Relaxed structures: P-6m2 WN(0001) on Cm AlGa3N4(010) [wurtzite (11-20)]

8 cells of WN(0001) on 1 of AlGa3N4(010), with [1-210] along [001]; the film is strained by +4.2% and −3.8% in the plane and −0.1% along its normal. The learned potential PET-MAD placed the film on the substrate, for up to three pairs of terminations. DFT then relaxed up to 6 Å on each side of the interface, with the rest of the substrate held and the rest of the film rigid, and the same atoms of each slab alone.

The interface (12 Al, 36 Ga, 80 N and 32 W atoms), relaxed in r2SCAN+rVV10:
160
Lattice="5.4754 0 0 0.0009 10.2742 0 0 0 43.2" pbc="T T F"
N 0.877 0.645 6.733
N 2.756 3.216 6.841
N 0.904 5.853 6.775
N 2.712 8.364 6.789
Ga 1.083 2.449 6.997
Ga 2.538 5.029 6.982
Al 1.093 7.612 7.016
Ga 2.558 10.172 6.985
Ga 5.45 0.002 8.301
N 3.646 0.691 8.342
Al 3.665 2.589 8.334
Ga 5.462 5.155 8.302
N 3.65 5.781 8.343
Ga 3.67 7.72 8.313
N 5.436 3.203 8.352
N 0.036 8.324 8.366
N 0.9 0.633 9.922
N 2.783 3.173 9.94
N 0.909 5.814 9.927
N 2.714 8.336 9.935
Ga 2.737 0.014 9.959
Ga 0.919 2.582 9.959
Ga 2.731 5.136 9.953
Al 0.922 7.716 9.959
N 3.658 0.689 11.515
Al 3.653 2.587 11.515
N 5.441 3.205 11.515
Ga 0.01 5.158 11.515
N 3.652 5.774 11.515
Ga 3.652 7.718 11.515
N 0.042 8.312 11.515
Ga 0.001 10.273 11.515
Ga 2.747 0.021 13.096
N 0.914 0.637 13.096
Ga 0.914 2.581 13.096
N 2.779 3.175 13.096
Ga 2.738 5.136 13.096
N 0.921 5.827 13.096
Al 0.916 7.724 13.096
N 2.704 8.342 13.096
N 3.658 0.689 14.677
Al 3.653 2.587 14.677
N 5.441 3.205 14.677
Ga 0.01 5.158 14.677
N 3.652 5.774 14.677
Ga 3.652 7.718 14.677
N 0.042 8.312 14.677
Ga 0.001 10.273 14.677
Ga 2.747 0.021 16.258
N 0.914 0.637 16.258
Ga 0.914 2.581 16.258
N 2.779 3.175 16.258
Ga 2.738 5.136 16.258
N 0.921 5.827 16.258
Al 0.916 7.724 16.258
N 2.704 8.342 16.258
N 3.658 0.689 17.838
Al 3.653 2.587 17.838
N 5.441 3.205 17.838
Ga 0.01 5.158 17.838
N 3.652 5.774 17.838
Ga 3.652 7.718 17.838
N 0.042 8.312 17.838
Ga 0.001 10.273 17.838
Ga 2.747 0.011 19.412
N 0.915 0.629 19.425
Ga 0.913 2.572 19.41
N 2.771 3.171 19.415
Ga 2.738 5.129 19.412
N 0.923 5.814 19.424
Al 0.917 7.715 19.41
N 2.706 8.335 19.423
N 3.67 0.676 20.981
Al 3.648 2.573 20.995
N 5.43 3.197 20.978
Ga 0.012 5.141 21.013
N 3.666 5.769 20.98
Ga 3.651 7.705 21.012
N 0.027 8.306 20.974
Ga 0.004 10.259 21.016
Ga 0.903 2.566 22.535
N 2.736 3.18 22.545
Ga 2.757 5.12 22.539
Al 0.892 7.709 22.533
Ga 2.773 10.272 22.546
N 0.951 0.633 22.575
N 0.957 5.82 22.572
N 2.669 8.335 22.57
N 5.433 8.279 24.047
N 3.714 0.702 24.058
N 5.384 3.159 24.062
N 3.712 5.711 24.083
Al 3.464 2.689 24.223
Ga 0.331 0.207 24.348
Ga 0.338 5.344 24.34
Ga 3.311 7.888 24.341
W 3.567 0.552 25.915
W 0.122 3.078 25.907
W 3.579 5.62 25.909
W 0.087 8.212 25.879
W 1.035 0.328 26.771
W 2.668 2.897 26.761
W 1.033 5.477 26.768
W 2.647 8.043 26.771
N 2.555 1.152 28.192
N 1.128 3.733 28.189
N 2.554 6.298 28.189
N 1.135 8.867 28.198
N 5.313 1.137 28.346
N 3.852 3.71 28.341
N 5.313 6.278 28.346
N 3.851 8.842 28.345
W 3.9 0.277 29.521
W 5.262 2.85 29.518
W 3.9 5.417 29.52
W 5.263 7.985 29.522
W 1.169 0.278 29.606
W 2.518 2.847 29.595
W 1.169 5.414 29.601
W 2.519 7.983 29.604
N 2.536 1.139 30.995
N 5.269 1.14 31.013
N 1.153 3.705 30.995
N 3.893 3.708 31.01
N 2.536 6.274 30.998
N 5.27 6.276 31.013
N 1.153 8.842 30.998
N 3.894 8.844 31.012
W 1.16 0.257 32.432
W 3.897 0.257 32.432
W 2.529 2.825 32.432
W 5.267 2.825 32.432
W 1.16 5.394 32.432
W 3.898 5.394 32.432
W 2.529 7.962 32.432
W 5.267 7.962 32.432
N 2.529 1.164 33.788
N 5.267 1.164 33.788
N 1.161 3.732 33.788
N 3.898 3.732 33.788
N 2.53 6.301 33.788
N 5.268 6.301 33.788
N 1.161 8.87 33.788
N 3.899 8.87 33.788
W 1.161 0.414 35.339
W 3.899 0.414 35.339
W 2.53 2.982 35.339
W 5.268 2.982 35.339
W 1.162 5.551 35.339
W 3.899 5.551 35.339
W 2.531 8.119 35.339
W 5.269 8.119 35.339
N 2.528 1.339 36.451
N 5.266 1.339 36.451
N 1.16 3.908 36.451
N 3.898 3.908 36.451
N 2.529 6.477 36.451
N 5.267 6.477 36.451
N 1.16 9.045 36.451
N 3.898 9.045 36.451

The strained slab of P-6m2 WN(0001) alone (32 N and 32 W atoms), relaxed in r2SCAN+rVV10:
64
Lattice="5.4754 0 0 0.0009 10.2742 0 0 0 23.04" pbc="T T F"
W 1.163 0.155 6.654
W 3.901 0.156 6.654
W 2.532 2.724 6.654
W 5.27 2.724 6.654
W 1.164 5.293 6.654
W 3.901 5.293 6.654
W 2.533 7.861 6.654
W 5.27 7.861 6.654
N 2.532 1.129 8.064
N 5.27 1.129 8.064
N 1.163 3.697 8.064
N 3.901 3.697 8.064
N 2.533 6.266 8.064
N 5.27 6.266 8.064
N 1.164 8.834 8.064
N 3.902 8.834 8.064
W 1.163 0.242 9.46
W 3.901 0.241 9.46
W 2.532 2.81 9.46
W 5.27 2.81 9.46
W 1.164 5.378 9.46
W 3.901 5.379 9.46
W 2.533 7.947 9.46
W 5.271 7.947 9.46
N 2.532 1.073 10.92
N 5.27 1.073 10.92
N 1.163 3.642 10.92
N 3.901 3.642 10.92
N 2.532 6.21 10.92
N 5.27 6.21 10.92
N 1.164 8.779 10.92
N 3.902 8.779 10.92
W 1.163 0.176 12.342
W 3.901 0.176 12.342
W 2.532 2.745 12.342
W 5.27 2.745 12.342
W 1.164 5.314 12.342
W 3.901 5.314 12.342
W 2.533 7.882 12.342
W 5.271 7.882 12.342
N 2.533 1.084 13.698
N 5.271 1.084 13.698
N 1.164 3.652 13.698
N 3.902 3.652 13.698
N 2.533 6.221 13.698
N 5.271 6.221 13.698
N 1.165 8.789 13.698
N 3.902 8.789 13.698
W 1.165 0.334 15.249
W 3.902 0.334 15.249
W 2.534 2.902 15.249
W 5.271 2.902 15.249
W 1.165 5.471 15.249
W 3.903 5.471 15.249
W 2.534 8.039 15.249
W 5.272 8.039 15.249
N 2.532 1.259 16.361
N 5.27 1.259 16.361
N 1.163 3.828 16.361
N 3.901 3.828 16.361
N 2.532 6.397 16.361
N 5.27 6.397 16.361
N 1.164 8.965 16.361
N 3.901 8.965 16.361
